Relaxed structures: Fm-3m BaF2(111) on P63/mmc InSe(0001)

7 cells of BaF2(111) on 9 of InSe(0001), with [3-1-2] along [11-20]; the film is strained by +4.9% and +4.9% in the plane and −3.8% along its normal. The learned potential PET-MAD placed the film on the substrate, for up to three pairs of terminations. DFT then relaxed up to 6 Å on each side of the interface, with the rest of the substrate held and the rest of the film rigid, and the same atoms of each slab alone.

The strained slab of Fm-3m BaF2(111) alone (42 Ba and 84 F atoms), relaxed in r2SCAN+rVV10:
126
Lattice="12.0769 0 0 -6.0385 10.4589 0 0 0 32" pbc="T T F"
F 1.332 0.492 6.795
F 5.645 1.986 6.795
F 9.958 3.481 6.795
F 2.194 4.975 6.795
F 6.508 6.469 6.795
F -1.256 7.963 6.795
F 3.057 9.457 6.795
Ba 10.817 0.992 7.47
Ba 3.054 2.486 7.47
Ba 7.367 3.98 7.47
Ba -0.397 5.474 7.47
Ba 3.916 6.968 7.47
Ba -3.848 8.463 7.47
Ba 0.466 9.957 7.47
F 8.233 1.489 8.266
F 0.469 2.983 8.266
F 4.782 4.477 8.266
F -2.981 5.971 8.266
F 1.332 7.466 8.266
F 5.645 8.96 8.266
F -2.119 10.454 8.266
F 10.821 0.997 10.055
F 3.058 2.491 10.055
F 7.371 3.985 10.055
F -0.393 5.479 10.055
F 3.92 6.974 10.055
F -3.844 8.468 10.055
F 0.47 9.962 10.055
Ba 3.919 -0.001 10.864
Ba 8.232 1.494 10.864
Ba 0.469 2.988 10.864
Ba 4.782 4.482 10.864
Ba -2.982 5.976 10.864
Ba 1.331 7.47 10.864
Ba 5.644 8.964 10.864
F 1.333 0.498 11.668
F 5.646 1.992 11.668
F 9.959 3.487 11.668
F 2.195 4.981 11.668
F 6.508 6.475 11.668
F -1.255 7.969 11.668
F 3.058 9.463 11.668
F 3.919 0.002 13.497
F 8.232 1.496 13.497
F 0.469 2.99 13.497
F 4.782 4.484 13.497
F -2.982 5.978 13.497
F 1.331 7.472 13.497
F 5.644 8.966 13.497
Ba 1.332 0.5 14.291
Ba 5.645 1.994 14.291
Ba 9.958 3.488 14.291
Ba 2.194 4.982 14.291
Ba 6.507 6.477 14.291
Ba -1.256 7.971 14.291
Ba 3.057 9.465 14.291
F 10.822 0.996 15.085
F 3.058 2.49 15.085
F 7.371 3.985 15.085
F -0.393 5.479 15.085
F 3.92 6.973 15.085
F -3.843 8.467 15.085
F 0.47 9.961 15.085
F 1.331 0.5 16.914
F 5.644 1.994 16.914
F 9.958 3.488 16.914
F 2.194 4.982 16.914
F 6.507 6.476 16.914
F -1.257 7.97 16.914
F 3.057 9.464 16.914
Ba 10.821 0.998 17.708
Ba 3.057 2.492 17.708
Ba 7.37 3.986 17.708
Ba -0.394 5.481 17.708
Ba 3.92 6.975 17.708
Ba -3.844 8.469 17.708
Ba 0.469 9.963 17.708
F 3.92 0 18.503
F 8.234 1.494 18.503
F 0.47 2.989 18.503
F 4.783 4.483 18.503
F -2.981 5.977 18.503
F 1.332 7.471 18.503
F 5.646 8.965 18.503
F 10.82 0.998 20.332
F 3.057 2.492 20.332
F 7.37 3.986 20.332
F -0.394 5.48 20.332
F 3.919 6.974 20.332
F -3.845 8.468 20.332
F 0.469 9.963 20.332
Ba 8.229 1.488 21.136
Ba 0.466 2.982 21.136
Ba 4.779 4.476 21.136
Ba -2.985 5.97 21.136
Ba 1.328 7.464 21.136
Ba 5.642 8.958 21.136
Ba -2.122 10.453 21.136
F 1.331 0.499 21.945
F 5.644 1.993 21.945
F 9.958 3.487 21.945
F 2.194 4.981 21.945
F 6.507 6.476 21.945
F -1.257 7.97 21.945
F 3.056 9.464 21.945
F 8.237 1.492 23.734
F 0.473 2.986 23.734
F 4.786 4.48 23.734
F -2.977 5.974 23.734
F 1.336 7.469 23.734
F 5.649 8.963 23.734
F -2.115 10.457 23.734
Ba 1.336 0.491 24.53
Ba 5.649 1.985 24.53
Ba 9.963 3.479 24.53
Ba 2.199 4.973 24.53
Ba 6.512 6.467 24.53
Ba -1.252 7.961 24.53
Ba 3.061 9.455 24.53
F 10.826 0.994 25.205
F 3.062 2.488 25.205
F 7.375 3.982 25.205
F -0.388 5.476 25.205
F 3.925 6.971 25.205
F -3.839 8.465 25.205
F 0.474 9.959 25.205
